Relaxed structures from a DFT study of a single Co adatom on Co(0001) under 3% of biaxial tension

They can include metastable forms and reference structures, such as a clean host or a free molecule. Learned potentials proposed many of the starting structures, and made any amorphous part.

A clean slab (Co64, net moment 117.7 μB), relaxed in r2SCAN+rVV10 with the first 32 atoms held:
64
Lattice="10.1513 0 0 5.0756 8.7913 0 0 0 21.5" pbc="T T F"
Co 0 0 2
Co 2.538 0 2
Co 5.076 0 2
Co 7.613 0 2
Co 1.269 2.198 2
Co 3.807 2.198 2
Co 6.344 2.198 2
Co 8.882 2.198 2
Co 2.538 4.396 2
Co 5.076 4.396 2
Co 7.613 4.396 2
Co 10.151 4.396 2
Co 3.807 6.593 2
Co 6.345 6.593 2
Co 8.882 6.593 2
Co 11.42 6.593 2
Co 2.538 1.465 4.003
Co 5.076 1.465 4.003
Co 7.613 1.465 4.003
Co 10.151 1.465 4.003
Co 3.807 3.663 4.003
Co 6.344 3.663 4.003
Co 8.882 3.663 4.003
Co 11.42 3.663 4.003
Co 5.076 5.861 4.003
Co 7.613 5.861 4.003
Co 10.151 5.861 4.003
Co 12.689 5.861 4.003
Co 6.345 8.059 4.003
Co 8.882 8.059 4.003
Co 11.42 8.059 4.003
Co 13.958 8.059 4.003
Co 0 0 6.034
Co 2.538 0 6.034
Co 5.076 0 6.034
Co 7.613 0 6.034
Co 1.269 2.198 6.034
Co 3.807 2.198 6.034
Co 6.344 2.198 6.034
Co 8.882 2.198 6.034
Co 2.538 4.396 6.034
Co 5.076 4.396 6.034
Co 7.613 4.396 6.034
Co 10.151 4.396 6.034
Co 3.807 6.593 6.034
Co 6.345 6.593 6.034
Co 8.882 6.593 6.034
Co 11.42 6.593 6.034
Co 2.538 1.465 7.921
Co 5.076 1.465 7.921
Co 7.613 1.465 7.921
Co 10.151 1.465 7.921
Co 3.807 3.663 7.921
Co 6.344 3.663 7.921
Co 8.882 3.663 7.921
Co 11.42 3.663 7.921
Co 5.076 5.861 7.921
Co 7.613 5.861 7.921
Co 10.151 5.861 7.921
Co 12.689 5.861 7.921
Co 6.345 8.059 7.921
Co 8.882 8.059 7.921
Co 11.42 8.059 7.921
Co 13.958 8.059 7.921

A clean slab (Co64, net moment 113.6 μB), relaxed in RPBE with the first 32 atoms held:
64
Lattice="10.3642 0 0 5.1821 8.9757 0 0 0 21.9511" pbc="T T F"
Co 0 0 2.042
Co 2.591 0 2.042
Co 5.182 0 2.042
Co 7.773 0 2.042
Co 1.296 2.244 2.042
Co 3.887 2.244 2.042
Co 6.478 2.244 2.042
Co 9.069 2.244 2.042
Co 2.591 4.488 2.042
Co 5.182 4.488 2.042
Co 7.773 4.488 2.042
Co 10.364 4.488 2.042
Co 3.887 6.732 2.042
Co 6.478 6.732 2.042
Co 9.069 6.732 2.042
Co 11.66 6.732 2.042
Co 2.591 1.496 4.087
Co 5.182 1.496 4.087
Co 7.773 1.496 4.087
Co 10.364 1.496 4.087
Co 3.887 3.74 4.087
Co 6.478 3.74 4.087
Co 9.069 3.74 4.087
Co 11.66 3.74 4.087
Co 5.182 5.984 4.087
Co 7.773 5.984 4.087
Co 10.364 5.984 4.087
Co 12.955 5.984 4.087
Co 6.478 8.228 4.087
Co 9.069 8.228 4.087
Co 11.66 8.228 4.087
Co 14.251 8.228 4.087
Co 0 0 6.138
Co 2.591 0 6.138
Co 5.182 0 6.138
Co 7.773 0 6.138
Co 1.296 2.244 6.138
Co 3.887 2.244 6.138
Co 6.478 2.244 6.138
Co 9.069 2.244 6.138
Co 2.591 4.488 6.138
Co 5.182 4.488 6.138
Co 7.773 4.488 6.138
Co 10.364 4.488 6.138
Co 3.887 6.732 6.138
Co 6.478 6.732 6.138
Co 9.069 6.732 6.138
Co 11.66 6.732 6.138
Co 2.591 1.496 8.065
Co 5.182 1.496 8.065
Co 7.773 1.496 8.065
Co 10.364 1.496 8.065
Co 3.887 3.74 8.065
Co 6.478 3.74 8.065
Co 9.069 3.74 8.065
Co 11.66 3.74 8.065
Co 5.182 5.984 8.065
Co 7.773 5.984 8.065
Co 10.364 5.984 8.065
Co 12.955 5.984 8.065
Co 6.478 8.228 8.065
Co 9.069 8.228 8.065
Co 11.66 8.228 8.065
Co 14.251 8.228 8.065
